Relaxed structures from a DFT study of these cases:
- a 2-atom Ru cluster on bare InP(110)
- a single Ru adatom on bare InP(110)
- a 3-atom Ru cluster on bare InP(110)

They can include metastable forms and reference structures, such as a clean host or a free molecule. Learned potentials proposed many of the starting structures, and made any amorphous part.

A slab (In30P30Ru), relaxed in r2SCAN+rVV10 with the first 24 atoms held:
61
Lattice="12.4857 0 0 0 11.7716 0 0 0 27.3" pbc="T T F"
P 2.081 1.657 2.001
P 6.243 1.657 2.001
P 10.405 1.657 2.001
P 2.081 7.543 2.001
P 6.243 7.543 2.001
P 10.405 7.543 2.001
In 0 0.414 2.651
In 4.162 0.414 2.651
In 8.324 0.414 2.651
In 0 6.3 2.651
In 4.162 6.3 2.651
In 8.324 6.3 2.651
In 2.081 2.927 4.232
In 6.243 2.927 4.232
In 10.405 2.927 4.232
In 2.081 8.813 4.232
In 6.243 8.813 4.232
In 10.405 8.813 4.232
P 0 4.406 4.312
P 4.162 4.406 4.312
P 8.324 4.406 4.312
P 0 10.292 4.312
P 4.162 10.292 4.312
P 8.324 10.292 4.312
P 6.203 1.243 6.149
P 6.251 7.398 6.346
In 12.464 0.021 6.4
P 2.068 1.53 6.424
P 10.396 1.528 6.409
In 0.023 5.927 6.398
In 4.185 5.884 6.449
In 8.329 5.92 6.406
P 2.112 7.432 6.432
P 10.412 7.417 6.412
In 4.035 11.671 6.437
In 8.405 11.686 6.436
In 6.351 2.672 8.092
P 8.241 4.355 8.382
P 0.048 4.431 8.474
In 6.231 8.726 8.535
P 12.386 10.316 8.497
In 2.188 2.999 8.58
In 10.399 2.983 8.563
P 4.311 4.489 8.611
In 10.309 8.753 8.632
In 2.019 8.909 8.582
P 4.187 10.32 8.607
P 8.269 10.314 8.603
Ru 6.456 4.516 9.94
In 0.034 0.454 10.14
In 4.232 0.633 10.098
In 8.375 0.589 10.132
In 3.826 6.465 10.139
In 12.428 6.295 10.16
P 6.254 6.851 10.288
P 6.329 2.021 10.611
P 2.094 1.719 10.815
P 10.477 1.752 10.819
In 8.651 5.67 10.764
P 10.367 7.492 10.884
P 1.861 7.721 10.882

A slab (In30P30Ru), relaxed in r2SCAN+rVV10 with the first 24 atoms held:
61
Lattice="12.4857 0 0 0 11.7716 0 0 0 27.3" pbc="T T F"
P 2.081 1.657 2.001
P 6.243 1.657 2.001
P 10.405 1.657 2.001
P 2.081 7.543 2.001
P 6.243 7.543 2.001
P 10.405 7.543 2.001
In 0 0.414 2.651
In 4.162 0.414 2.651
In 8.324 0.414 2.651
In 0 6.3 2.651
In 4.162 6.3 2.651
In 8.324 6.3 2.651
In 2.081 2.927 4.232
In 6.243 2.927 4.232
In 10.405 2.927 4.232
In 2.081 8.813 4.232
In 6.243 8.813 4.232
In 10.405 8.813 4.232
P 0 4.406 4.312
P 4.162 4.406 4.312
P 8.324 4.406 4.312
P 0 10.292 4.312
P 4.162 10.292 4.312
P 8.324 10.292 4.312
P 6.198 7.125 6.144
P 6.25 1.515 6.347
In 0.021 0.043 6.397
In 4.186 0.001 6.447
In 8.329 0.04 6.402
P 2.11 1.543 6.43
P 10.41 1.533 6.415
In 4.032 5.783 6.438
In 8.404 5.801 6.434
In 12.461 5.905 6.402
P 2.065 7.415 6.427
P 10.394 7.414 6.409
In 6.364 8.557 8.082
P 8.24 10.245 8.377
In 6.24 2.84 8.536
P 12.389 4.425 8.496
P 0.051 10.314 8.471
In 10.31 2.866 8.638
In 2.024 3.026 8.576
P 4.192 4.433 8.608
P 8.274 4.433 8.602
In 2.195 8.888 8.577
In 10.398 8.873 8.56
P 4.322 10.371 8.608
Ru 6.454 10.406 9.933
In 3.829 0.587 10.133
In 0.037 6.34 10.132
In 4.241 6.522 10.092
In 8.381 6.483 10.129
In 12.43 0.408 10.154
P 6.257 0.968 10.296
P 6.335 7.916 10.603
P 2.099 7.601 10.805
P 10.484 7.642 10.816
In 8.652 11.546 10.781
P 10.369 1.6 10.887
P 1.86 1.835 10.875

A slab (In30P30Ru), relaxed in PBEsol with the first 24 atoms held:
61
Lattice="12.4857 0 0 0 11.7716 0 0 0 27.3" pbc="T T F"
P 2.081 1.657 2.001
P 6.243 1.657 2.001
P 10.405 1.657 2.001
P 2.081 7.543 2.001
P 6.243 7.543 2.001
P 10.405 7.543 2.001
In 0 0.414 2.651
In 4.162 0.414 2.651
In 8.324 0.414 2.651
In 0 6.3 2.651
In 4.162 6.3 2.651
In 8.324 6.3 2.651
In 2.081 2.927 4.232
In 6.243 2.927 4.232
In 10.405 2.927 4.232
In 2.081 8.813 4.232
In 6.243 8.813 4.232
In 10.405 8.813 4.232
P 0 4.406 4.312
P 4.162 4.406 4.312
P 8.324 4.406 4.312
P 0 10.292 4.312
P 4.162 10.292 4.312
P 8.324 10.292 4.312
P 6.194 7.085 6.098
P 6.25 1.509 6.34
In 4.183 0.002 6.447
In 8.335 0.05 6.386
In 0.026 0.052 6.388
P 10.413 1.538 6.41
P 2.112 1.55 6.427
In 4.013 5.777 6.438
In 8.415 5.8 6.43
In 12.461 5.918 6.389
P 2.063 7.424 6.426
P 10.395 7.421 6.403
In 6.367 8.51 8.028
P 8.231 10.218 8.335
In 6.241 2.846 8.515
P 12.379 4.438 8.479
In 10.41 8.879 8.549
P 0.059 10.315 8.453
In 10.304 2.884 8.62
In 2.011 3.042 8.564
P 4.19 4.434 8.607
P 8.267 4.445 8.601
In 2.21 8.896 8.576
P 4.326 10.4 8.626
Ru 6.415 10.385 9.835
In 12.4 0.421 10.111
In 3.74 0.626 10.098
In 0.033 6.356 10.107
In 8.372 6.533 10.084
In 4.245 6.558 10.051
P 6.194 0.918 10.219
P 6.329 7.99 10.574
In 8.614 11.58 10.664
P 2.094 7.604 10.796
P 10.484 7.659 10.804
P 10.339 1.604 10.864
P 1.79 1.88 10.873

A slab (In30P30Ru), relaxed in rev-vdW-DF2 with the first 24 atoms held:
61
Lattice="12.4857 0 0 0 11.7716 0 0 0 27.3" pbc="T T F"
P 2.081 1.657 2.001
P 6.243 1.657 2.001
P 10.405 1.657 2.001
P 2.081 7.543 2.001
P 6.243 7.543 2.001
P 10.405 7.543 2.001
In 0 0.414 2.651
In 4.162 0.414 2.651
In 8.324 0.414 2.651
In 0 6.3 2.651
In 4.162 6.3 2.651
In 8.324 6.3 2.651
In 2.081 2.927 4.232
In 6.243 2.927 4.232
In 10.405 2.927 4.232
In 2.081 8.813 4.232
In 6.243 8.813 4.232
In 10.405 8.813 4.232
P 0 4.406 4.312
P 4.162 4.406 4.312
P 8.324 4.406 4.312
P 0 10.292 4.312
P 4.162 10.292 4.312
P 8.324 10.292 4.312
P 6.193 7.108 6.157
In 0.026 0.036 6.429
In 8.327 0.034 6.426
P 6.251 1.525 6.375
P 10.412 1.537 6.444
In 12.46 5.91 6.43
P 10.389 7.432 6.441
P 2.115 1.549 6.459
In 4.018 5.766 6.473
In 8.412 5.786 6.47
P 2.069 7.433 6.464
In 4.192 11.761 6.485
In 6.37 8.492 8.144
P 8.216 10.236 8.423
P 12.367 4.435 8.544
P 0.068 10.319 8.53
In 6.241 2.811 8.604
In 2.005 3.023 8.629
In 10.402 8.868 8.627
In 10.299 2.836 8.705
P 4.188 4.424 8.661
P 8.27 4.43 8.663
In 2.228 8.882 8.656
P 4.352 10.415 8.704
Ru 6.439 10.384 9.994
In 0.037 6.331 10.235
In 4.238 6.506 10.192
In 8.384 6.481 10.232
In 12.425 0.403 10.256
In 3.792 0.64 10.256
P 6.258 0.931 10.399
P 6.328 7.949 10.714
P 2.098 7.621 10.926
P 10.487 7.676 10.929
In 8.676 11.47 10.919
P 10.353 1.607 11.002
P 1.814 1.91 10.993

A slab (In30P30Ru2), relaxed in r2SCAN+rVV10 with the first 24 atoms held:
62
Lattice="12.4857 0 0 0 11.7716 0 0 0 27.3" pbc="T T F"
P 2.081 1.657 2.001
P 6.243 1.657 2.001
P 10.405 1.657 2.001
P 2.081 7.543 2.001
P 6.243 7.543 2.001
P 10.405 7.543 2.001
In 0 0.414 2.651
In 4.162 0.414 2.651
In 8.324 0.414 2.651
In 0 6.3 2.651
In 4.162 6.3 2.651
In 8.324 6.3 2.651
In 2.081 2.927 4.232
In 6.243 2.927 4.232
In 10.405 2.927 4.232
In 2.081 8.813 4.232
In 6.243 8.813 4.232
In 10.405 8.813 4.232
P 0 4.406 4.312
P 4.162 4.406 4.312
P 8.324 4.406 4.312
P 0 10.292 4.312
P 4.162 10.292 4.312
P 8.324 10.292 4.312
In 0.063 0.029 6.363
In 8.313 0.019 6.38
P 2.118 1.527 6.391
P 6.263 1.52 6.404
P 10.435 1.489 6.382
In 4.154 5.893 6.393
In 8.243 5.865 6.426
In 12.48 5.946 6.355
P 2.08 7.414 6.402
P 6.216 7.413 6.395
P 10.355 7.368 6.39
In 4.201 11.766 6.391
In 10.476 2.986 8.447
P 4.197 4.362 8.409
P 8.308 10.216 8.433
P 0.038 10.335 8.441
In 2.041 3.017 8.523
P 12.473 4.516 8.458
In 10.474 8.837 8.486
P 4.16 10.321 8.513
In 6.172 8.744 8.601
In 2.124 8.818 8.582
P 8.343 4.676 8.712
In 6.028 2.519 8.82
In 4.064 0.71 9.867
In 8.534 0.362 9.954
In 12.391 0.501 10.056
Ru 8.336 2.916 10.156
In 4.169 6.134 10.235
In 0.136 6.35 10.169
Ru 6.728 5.159 10.303
In 8.756 6.643 10.645
P 1.951 1.749 10.769
P 2.213 7.544 10.834
P 6.285 7.536 10.843
P 10.439 1.907 10.889
P 10.794 7.92 10.879
P 6.939 3.568 11.726

A slab (In30P30Ru2), relaxed in r2SCAN+rVV10 with the first 24 atoms held:
62
Lattice="12.4857 0 0 0 11.7716 0 0 0 27.3" pbc="T T F"
P 2.081 1.657 2.001
P 6.243 1.657 2.001
P 10.405 1.657 2.001
P 2.081 7.543 2.001
P 6.243 7.543 2.001
P 10.405 7.543 2.001
In 0 0.414 2.651
In 4.162 0.414 2.651
In 8.324 0.414 2.651
In 0 6.3 2.651
In 4.162 6.3 2.651
In 8.324 6.3 2.651
In 2.081 2.927 4.232
In 6.243 2.927 4.232
In 10.405 2.927 4.232
In 2.081 8.813 4.232
In 6.243 8.813 4.232
In 10.405 8.813 4.232
P 0 4.406 4.312
P 4.162 4.406 4.312
P 8.324 4.406 4.312
P 0 10.292 4.312
P 4.162 10.292 4.312
P 8.324 10.292 4.312
In 0.012 0.008 6.393
In 4.168 0.06 6.354
P 2.084 1.53 6.402
P 6.293 1.481 6.389
P 10.436 1.53 6.397
In 4.099 5.911 6.364
In 8.332 5.906 6.379
In 12.448 5.878 6.391
P 2.046 7.411 6.388
P 6.211 7.374 6.379
P 10.386 7.402 6.402
In 8.409 11.756 6.425
P 8.325 4.334 8.433
P 4.115 4.448 8.444
In 6.184 8.877 8.443
P 12.459 10.233 8.395
In 6.162 2.951 8.484
P 12.484 4.436 8.512
In 2.131 8.897 8.516
P 4.181 10.4 8.454
In 2.027 2.926 8.586
In 10.462 2.869 8.6
P 8.316 10.563 8.713
In 10.622 8.408 8.811
In 0.1 6.598 9.869
In 8.121 6.256 9.954
In 4.268 6.386 10.059
In 12.459 0.213 10.241
In 4.01 0.455 10.172
Ru 8.322 8.81 10.16
Ru 9.897 11.066 10.307
In 7.9 0.821 10.687
P 1.926 1.642 10.829
P 10.358 1.676 10.849
P 2.217 7.638 10.764
P 5.825 2.044 10.88
P 6.212 7.803 10.886
P 9.708 9.471 11.733

A slab (In30P30Ru2), relaxed in PBEsol with the first 24 atoms held:
62
Lattice="12.4857 0 0 0 11.7716 0 0 0 27.3" pbc="T T F"
P 2.081 1.657 2.001
P 6.243 1.657 2.001
P 10.405 1.657 2.001
P 2.081 7.543 2.001
P 6.243 7.543 2.001
P 10.405 7.543 2.001
In 0 0.414 2.651
In 4.162 0.414 2.651
In 8.324 0.414 2.651
In 0 6.3 2.651
In 4.162 6.3 2.651
In 8.324 6.3 2.651
In 2.081 2.927 4.232
In 6.243 2.927 4.232
In 10.405 2.927 4.232
In 2.081 8.813 4.232
In 6.243 8.813 4.232
In 10.405 8.813 4.232
P 0 4.406 4.312
P 4.162 4.406 4.312
P 8.324 4.406 4.312
P 0 10.292 4.312
P 4.162 10.292 4.312
P 8.324 10.292 4.312
In 4.169 0.071 6.341
In 0.015 0.021 6.38
P 2.086 1.538 6.396
P 6.294 1.484 6.38
P 10.44 1.538 6.395
In 4.095 5.914 6.356
In 8.338 5.908 6.372
In 12.443 5.885 6.384
P 2.043 7.411 6.382
P 6.21 7.367 6.368
P 10.387 7.409 6.403
In 8.411 11.769 6.407
P 8.33 4.318 8.414
P 4.116 4.456 8.437
In 6.171 8.877 8.419
P 12.466 10.227 8.37
P 4.18 10.407 8.434
In 6.156 2.956 8.466
P 12.48 4.443 8.505
In 2.141 8.902 8.496
In 2.026 2.938 8.571
In 10.472 2.857 8.61
P 8.29 10.579 8.693
In 10.63 8.428 8.803
In 0.131 6.623 9.827
In 8.095 6.262 9.896
In 4.3 6.42 10.017
In 3.996 0.479 10.125
Ru 8.315 8.818 10.122
In 12.456 0.221 10.184
Ru 9.898 11.071 10.261
In 7.868 0.799 10.623
P 2.241 7.65 10.743
P 10.337 1.633 10.846
P 1.91 1.651 10.806
P 5.814 2.05 10.857
P 6.238 7.837 10.876
P 9.736 9.452 11.673

A slab (In30P30Ru2), relaxed in rev-vdW-DF2 with the first 24 atoms held:
62
Lattice="12.4857 0 0 0 11.7716 0 0 0 27.3" pbc="T T F"
P 2.081 1.657 2.001
P 6.243 1.657 2.001
P 10.405 1.657 2.001
P 2.081 7.543 2.001
P 6.243 7.543 2.001
P 10.405 7.543 2.001
In 0 0.414 2.651
In 4.162 0.414 2.651
In 8.324 0.414 2.651
In 0 6.3 2.651
In 4.162 6.3 2.651
In 8.324 6.3 2.651
In 2.081 2.927 4.232
In 6.243 2.927 4.232
In 10.405 2.927 4.232
In 2.081 8.813 4.232
In 6.243 8.813 4.232
In 10.405 8.813 4.232
P 0 4.406 4.312
P 4.162 4.406 4.312
P 8.324 4.406 4.312
P 0 10.292 4.312
P 4.162 10.292 4.312
P 8.324 10.292 4.312
In 0.014 0.006 6.421
In 4.168 0.055 6.384
P 2.085 1.542 6.431
P 6.3 1.482 6.417
P 10.437 1.541 6.432
In 4.097 5.904 6.396
In 8.331 5.896 6.414
In 12.45 5.87 6.426
P 2.045 7.42 6.416
P 6.212 7.379 6.4
P 10.385 7.413 6.429
In 8.418 11.739 6.464
P 12.465 10.235 8.446
In 6.154 2.931 8.542
P 8.316 4.335 8.492
P 4.108 4.451 8.498
In 6.194 8.855 8.498
P 4.19 10.402 8.508
P 12.481 4.439 8.571
In 2.139 8.874 8.58
In 2.022 2.906 8.653
In 10.457 2.854 8.672
In 10.599 8.439 8.843
P 8.3 10.607 8.818
In 0.071 6.607 9.977
In 8.138 6.25 10.076
In 4.285 6.372 10.171
In 4.008 0.436 10.279
Ru 8.324 8.825 10.258
In 12.461 0.177 10.36
Ru 9.879 11.108 10.422
In 7.898 0.913 10.868
P 1.915 1.655 10.941
P 2.219 7.657 10.874
P 10.369 1.725 10.981
P 5.779 2.107 10.991
P 6.202 7.878 10.997
P 9.725 9.482 11.843

A slab (In30P30Ru3), relaxed in r2SCAN+rVV10 with the first 24 atoms held:
63
Lattice="12.4857 0 0 0 11.7716 0 0 0 27.3" pbc="T T F"
P 2.081 1.657 2.001
P 6.243 1.657 2.001
P 10.405 1.657 2.001
P 2.081 7.543 2.001
P 6.243 7.543 2.001
P 10.405 7.543 2.001
In 0 0.414 2.651
In 4.162 0.414 2.651
In 8.324 0.414 2.651
In 0 6.3 2.651
In 4.162 6.3 2.651
In 8.324 6.3 2.651
In 2.081 2.927 4.232
In 6.243 2.927 4.232
In 10.405 2.927 4.232
In 2.081 8.813 4.232
In 6.243 8.813 4.232
In 10.405 8.813 4.232
P 0 4.406 4.312
P 4.162 4.406 4.312
P 8.324 4.406 4.312
P 0 10.292 4.312
P 4.162 10.292 4.312
P 8.324 10.292 4.312
P 10.363 7.191 6.184
P 6.278 1.47 6.324
In 0.014 0.012 6.403
In 4.17 0.027 6.446
P 2.068 1.539 6.435
P 10.432 1.511 6.358
In 8.206 5.816 6.41
In 0.079 5.865 6.402
In 4.121 5.877 6.39
P 6.207 7.378 6.37
In 8.371 11.76 6.444
P 2.098 7.471 6.464
In 10.694 8.506 8.205
In 6.176 2.858 8.454
In 10.343 2.886 8.512
In 1.901 3.068 8.547
P 4.096 4.365 8.471
P 8.25 4.356 8.508
P 0.033 10.312 8.486
P 12.327 4.56 8.587
In 2.227 8.972 8.672
P 4.272 10.579 8.713
In 6.17 8.233 8.797
P 8.593 10.789 8.871
Ru 6.523 10.72 9.723
In 4.201 6.489 9.855
Ru 10.649 10.644 9.852
In 0.058 6.747 10.015
In 8.231 6.305 10.086
Ru 8.605 8.812 10.133
In 3.642 0.746 10.239
P 6.089 1.176 10.342
P 9.912 1.163 10.345
In 12.4 0.651 10.578
P 2.229 7.618 10.875
P 10.746 8.603 10.921
P 1.778 2.159 10.999
P 6.966 9.547 11.483
In 7.931 0.433 12.2

A slab (In30P30Ru3), relaxed in r2SCAN+rVV10 with the first 24 atoms held:
63
Lattice="12.4857 0 0 0 11.7716 0 0 0 27.3" pbc="T T F"
P 2.081 1.657 2.001
P 6.243 1.657 2.001
P 10.405 1.657 2.001
P 2.081 7.543 2.001
P 6.243 7.543 2.001
P 10.405 7.543 2.001
In 0 0.414 2.651
In 4.162 0.414 2.651
In 8.324 0.414 2.651
In 0 6.3 2.651
In 4.162 6.3 2.651
In 8.324 6.3 2.651
In 2.081 2.927 4.232
In 6.243 2.927 4.232
In 10.405 2.927 4.232
In 2.081 8.813 4.232
In 6.243 8.813 4.232
In 10.405 8.813 4.232
P 0 4.406 4.312
P 4.162 4.406 4.312
P 8.324 4.406 4.312
P 0 10.292 4.312
P 4.162 10.292 4.312
P 8.324 10.292 4.312
In 4.095 0.016 6.391
P 6.229 1.449 6.36
P 10.421 1.473 6.371
P 2.036 1.565 6.445
In 4.134 5.932 6.362
In 8.373 5.931 6.358
In 12.462 5.897 6.414
P 2.065 7.404 6.377
P 6.252 7.378 6.395
P 10.418 7.43 6.381
In 0.006 11.723 6.41
In 8.354 11.747 6.409
In 6.101 2.932 8.415
P 4.138 4.496 8.464
P 8.406 4.464 8.474
In 6.239 8.835 8.512
P 0.065 10.243 8.512
P 8.431 10.167 8.467
P 4.155 10.308 8.472
In 2.007 3.066 8.608
P 12.342 4.583 8.597
In 2.094 8.701 8.62
In 10.575 8.595 8.691
In 10.664 2.331 8.779
In 8.039 0.321 9.938
In 0.122 0.593 9.889
Ru 10.228 4.864 9.932
In 4.238 0.517 10.038
Ru 8.297 2.878 10.089
Ru 0.266 6.099 10.185
In 4.186 6.319 10.219
In 8.14 6.353 10.378
P 2.168 1.726 10.825
P 10.832 7.019 10.772
P 2.046 7.404 10.815
P 6.2 1.906 10.893
P 6.179 7.732 10.854
P 9.889 3.386 11.505
In 0.284 4.195 12.065

A slab (In30P30Ru3), relaxed in PBEsol with the first 24 atoms held:
63
Lattice="12.4857 0 0 0 11.7716 0 0 0 27.3" pbc="T T F"
P 2.081 1.657 2.001
P 6.243 1.657 2.001
P 10.405 1.657 2.001
P 2.081 7.543 2.001
P 6.243 7.543 2.001
P 10.405 7.543 2.001
In 0 0.414 2.651
In 4.162 0.414 2.651
In 8.324 0.414 2.651
In 0 6.3 2.651
In 4.162 6.3 2.651
In 8.324 6.3 2.651
In 2.081 2.927 4.232
In 6.243 2.927 4.232
In 10.405 2.927 4.232
In 2.081 8.813 4.232
In 6.243 8.813 4.232
In 10.405 8.813 4.232
P 0 4.406 4.312
P 4.162 4.406 4.312
P 8.324 4.406 4.312
P 0 10.292 4.312
P 4.162 10.292 4.312
P 8.324 10.292 4.312
P 10.421 1.453 6.347
In 4.13 5.942 6.35
In 8.371 5.959 6.336
In 4.091 0.017 6.389
P 6.224 1.447 6.351
P 2.032 1.561 6.438
In 12.46 5.919 6.392
P 2.063 7.414 6.374
P 6.244 7.387 6.389
P 10.419 7.446 6.385
In 0.007 11.714 6.413
In 8.345 11.746 6.402
In 6.102 2.943 8.394
P 4.141 4.502 8.444
P 8.429 4.455 8.428
P 8.434 10.154 8.446
In 6.227 8.851 8.498
P 0.056 10.241 8.52
P 4.142 10.316 8.472
In 2.01 3.074 8.585
P 12.324 4.574 8.56
In 2.089 8.697 8.624
In 10.679 2.316 8.735
In 10.574 8.566 8.725
In 8 0.322 9.876
In 0.154 0.614 9.86
Ru 10.254 4.848 9.863
In 4.276 0.566 9.994
Ru 8.314 2.882 10.045
Ru 0.286 6.072 10.153
In 4.201 6.342 10.176
In 8.164 6.375 10.28
P 2.187 1.756 10.817
P 10.857 6.944 10.797
P 2.041 7.374 10.809
P 6.201 7.734 10.827
P 6.245 1.947 10.883
P 9.947 3.342 11.433
In 0.321 4.043 11.891

A slab (In30P30Ru3), relaxed in rev-vdW-DF2 with the first 24 atoms held:
63
Lattice="12.4857 0 0 0 11.7716 0 0 0 27.3" pbc="T T F"
P 2.081 1.657 2.001
P 6.243 1.657 2.001
P 10.405 1.657 2.001
P 2.081 7.543 2.001
P 6.243 7.543 2.001
P 10.405 7.543 2.001
In 0 0.414 2.651
In 4.162 0.414 2.651
In 8.324 0.414 2.651
In 0 6.3 2.651
In 4.162 6.3 2.651
In 8.324 6.3 2.651
In 2.081 2.927 4.232
In 6.243 2.927 4.232
In 10.405 2.927 4.232
In 2.081 8.813 4.232
In 6.243 8.813 4.232
In 10.405 8.813 4.232
P 0 4.406 4.312
P 4.162 4.406 4.312
P 8.324 4.406 4.312
P 0 10.292 4.312
P 4.162 10.292 4.312
P 8.324 10.292 4.312
In 4.093 0.01 6.423
P 6.228 1.458 6.386
P 10.42 1.486 6.398
In 4.13 5.925 6.389
In 8.383 5.935 6.381
In 12.455 5.88 6.447
P 2.057 7.407 6.404
P 6.251 7.38 6.422
P 10.424 7.45 6.424
In 0.004 11.717 6.441
In 8.35 11.741 6.446
P 2.034 1.573 6.472
In 6.103 2.921 8.474
P 4.137 4.502 8.516
P 8.441 4.452 8.524
P 8.428 10.161 8.521
P 4.141 10.303 8.52
In 6.229 8.82 8.57
P 0.053 10.235 8.558
In 2.01 3.04 8.677
P 12.347 4.588 8.673
In 2.081 8.673 8.679
In 10.681 2.326 8.826
In 10.565 8.559 8.797
In 8.04 0.306 10.048
In 0.12 0.568 9.994
Ru 10.244 4.872 10.028
In 4.266 0.5 10.139
Ru 8.306 2.882 10.167
Ru 0.292 6.103 10.281
In 4.174 6.3 10.329
In 8.121 6.33 10.487
P 2.176 1.729 10.94
P 10.863 7 10.924
P 2.037 7.443 10.937
P 6.197 1.971 11.005
P 6.17 7.755 10.956
P 9.907 3.368 11.601
In 0.4 4.242 12.251
